Relaxed point defects in MgIn2SnAs4 (I-42m)

Each is one defect in a periodic cell, named by the atoms that it adds and removes. Nearby atoms may have rearranged, and its site needn't be the most stable one. Unless it was free, the lattice is the bulk crystal's, which may come from another functional.

One interstitial Br atom (As24BrIn12Mg6Sn6, charge -1), relaxed in r2SCAN+rVV10:
49
Lattice="3.0373 -9.112 -6.0099 3.0373 9.112 -6.0099 9.112 -3.0373 6.0099" pbc="T T T"
Mg 6.09 0.002 -11.969
In 6.106 -2.945 -8.897
As 4.529 1.573 -7.484
As 7.628 -1.434 -7.39
As 4.538 -4.538 -7.297
Mg 9.096 -3.027 -5.995
Sn 6.009 0.048 -5.989
Sn 12.125 0 -5.966
Mg 9.052 3.026 -5.993
Sn 6.073 -6.068 -5.932
As 4.553 -7.599 -4.475
As 7.628 -4.543 -4.513
As 13.639 -4.421 -4.46
As 4.541 -1.516 -4.517
As 10.567 -1.499 -4.527
As 7.511 1.559 -4.529
As 4.694 4.67 -4.545
In 9.033 0.028 -3.07
In 6.101 -9.085 -2.963
In 9.085 -6.095 -2.996
In 3.04 -6.038 -2.989
In 6.113 -3.007 -3.036
In 12.091 -2.962 -2.983
In 2.979 -0.047 -2.992
In 6.043 3.089 -2.991
In 9.071 6.098 -3.002
As 10.547 1.564 -1.639
As 10.623 -4.578 -1.494
As 4.618 -4.532 -1.513
As 7.585 -1.498 -1.476
As 4.491 1.553 -1.511
As 7.536 4.61 -1.473
As 10.582 -10.684 -1.394
As 7.583 -7.563 -1.41
As 1.522 -1.543 -1.408
Mg 12.125 0.036 -0.061
Mg 6.064 0.088 -0.081
Sn 9.048 -3.124 -0.021
Sn 3.187 -2.987 0.024
Sn 9.076 3.092 0.013
Mg 12.106 -6.047 0.055
As 10.609 -7.577 1.506
As 7.507 -4.573 1.483
As 10.563 -1.674 1.458
As 4.639 -1.387 1.482
Br 10.788 1.397 1.499
As 7.5 1.501 1.502
In 9.091 -6.028 2.996
In 9.067 -0.066 3.101

One interstitial Br atom (As24BrIn12Mg6Sn6, charge +1), loosely relaxed in r2SCAN+rVV10:
49
Lattice="3.0373 -9.112 -6.0099 3.0373 9.112 -6.0099 9.112 -3.0373 6.0099" pbc="T T T"
Br 6.61 0.449 -10.333
In 6.073 -2.996 -9.081
In 9.376 -0.016 -8.722
As 4.521 -4.506 -7.568
As 7.621 -1.547 -7.468
As 4.576 1.543 -7.481
Sn 6.171 -5.981 -6.233
Mg 9.098 -3.075 -5.97
Sn 6.103 0.005 -6.028
Sn 12.263 -0.058 -5.911
Sn 6.023 6.195 -5.932
As 13.51 -4.684 -4.61
As 4.564 -1.521 -4.587
As 7.631 1.522 -4.568
As 4.527 4.573 -4.572
As 7.566 -4.584 -4.476
As 10.649 -1.555 -4.538
As 5.285 -6.89 -3.973
In 3.038 0.027 -3.123
In 6.099 3.063 -3.1
In 9.161 -6.095 -2.997
In 6.058 -2.981 -3.001
In 12.18 -3.038 -3.017
In 9.14 -0.005 -3.049
In 3.056 -5.826 -2.748
As 10.608 -10.579 -1.582
As 1.574 -1.53 -1.599
As 4.59 1.505 -1.598
As 10.655 -4.545 -1.485
As 7.608 -1.484 -1.507
As 10.63 1.518 -1.523
As 7.548 4.571 -1.51
As 7.776 -7.524 -1.264
As 4.626 -4.371 -1.28
Mg 11.774 5.7 -0.473
Mg 6.029 -0.021 -0.075
Sn 8.984 2.93 -0.082
Mg 12.153 -6.068 -0.023
Mg 6.107 -6.037 0.043
Sn 9.099 -3.034 -0.039
Mg 12.143 0.024 -0.05
As 10.632 -1.494 1.397
As 7.502 1.449 1.437
As 10.73 -7.598 1.506
As 7.61 -4.524 1.499
As 4.546 -1.421 1.502
In 9.126 0.01 2.913
In 9.13 -6.104 2.953
In 6.03 -3.016 2.967

One interstitial Br atom (As24BrIn12Mg6Sn6, atomic moments summing to 0.6 μB), loosely relaxed in r2SCAN+rVV10:
49
Lattice="3.0373 -9.112 -6.0099 3.0373 9.112 -6.0099 9.112 -3.0373 6.0099" pbc="T T T"
Br 6.538 0.506 -10.376
In 6.034 -3.007 -9.076
In 9.253 0.031 -8.81
In 6.097 3.172 -8.796
As 4.542 -4.533 -7.515
As 7.593 -1.54 -7.493
As 4.538 1.52 -7.456
Sn 6.21 -5.943 -6.075
Mg 9.225 -2.967 -6.088
Mg 3.066 -3.024 -6.013
Sn 6.088 -0.008 -6.021
Sn 6.01 6.182 -5.946
As 13.477 -4.734 -4.646
As 7.755 -4.414 -4.562
As 7.622 1.527 -4.58
As 4.505 4.572 -4.574
As 4.577 -1.522 -4.54
As 10.695 -1.527 -4.542
As 5.495 -6.659 -3.702
In 3.039 0.03 -3.078
In 9.128 -0.017 -3.067
In 6.057 3.039 -3.097
In 9.127 -6.06 -3.009
In 12.197 -3.068 -3.037
In 6.109 -3.033 -3.015
As 10.587 -10.614 -1.596
As 1.542 -1.546 -1.604
As 7.565 4.534 -1.557
As 10.674 -4.559 -1.481
As 7.61 -1.49 -1.499
As 4.563 1.524 -1.539
As 10.608 1.502 -1.53
As 7.763 -7.563 -1.308
As 4.588 -4.386 -1.315
Mg 11.757 5.685 -0.449
Mg 6.007 -0.046 -0.07
Sn 8.932 2.877 -0.069
Mg 6.1 -6.047 -0.018
Sn 9.124 -3.034 -0.044
Mg 12.118 0.021 -0.046
Sn 9.253 -9.144 0.079
As 10.632 -1.495 1.426
As 10.759 -7.611 1.517
As 7.613 -4.543 1.456
As 4.501 -1.426 1.506
As 7.46 1.407 1.472
In 9.118 -6.129 2.935
In 6.024 -3.035 2.918
In 9.123 0.005 2.958
